Ti8Pd (I4/mmm)

Ti8Pd was built from Ta8Pd (I4/mmm; itself a constructed crystal) by replacing Ta by Ti.

How was it computed?
The geometry is from PBEsol (420 eV cutoff) under symmetry constraints. Values from the hybrid HSE06, the machine-learned potential PET-MAD-S 1.6 and r2SCAN follow a separate relaxation.

Computing times, on virtual CPUs of a shared AMD EPYC server
Method | k-points | One run
PBEsol | 10×10×10 | 65 s on 1 CPU
r2SCAN | 10×10×10 | 59 s on 1 CPU
HSE06 | 10×10×10 | 52 s on 16 CPUs
HISS | 10×10×10 | 73 s on 16 CPUs
PET-MAD-S 1.6 | n/a | under 1 s on 1 CPU
One run is the wall time to compute the 9-atom cell from scratch, at fixed geometry with those k-points, plus any analysis of its bands, orbitals and charges, which differs between methods.

A machine-learned potential finds that this structure, once disturbed, distorts and gains at least 19 meV per atom. HSE06 tends to make a metal's bands too wide and its moments too large, so a GGA is often nearer to measurement. The density of states is a broadened average over interpolated bands, and can be 20% or more from the value at the Fermi level itself.

Where are the atoms?
The crystal is tetragonal (I4/mmm). Its primitive cell in POSCAR format:
Ti8Pd
1.0
0 0 -3.025
4.8916 -4.8916 -1.5125
-4.8916 -4.8916 1.5125
Pd Ti
1 8
Direct
0 0 0
0.6647 0 0.3294
0.3353 0 0.6706
0.3353 0.3294 0
0.6647 0.6706 0
0.6665 0.3335 0.6665
0.3335 0.6665 0.3335
0 0.6665 0.6665
0 0.3335 0.3335

What does the calculation predict?
Method | Formation energy (eV/atom) | Volume per atom (Å³) | Density of states at E_F (states/eV per atom) | Highest phonon at Γ (cm⁻¹)
PBEsol | −0.102 | 16.09 | 1.73 | 263
HSE06 | −0.035 | 16.59 | 1.19 | n/a
PET-MAD-S 1.6 | −0.093 | 16.78 | n/a | 254
r2SCAN | −0.077 | 16.63 | 1.69 | 260

It has no band gap in PBEsol, and the states at the Fermi level are mainly Ti d. It has none in HSE06 or HISS either.

What is known of its stability?
At 0 K, PBEsol finds it unstable, with imaginary vibration at the zone centre (down to 91i cm⁻¹).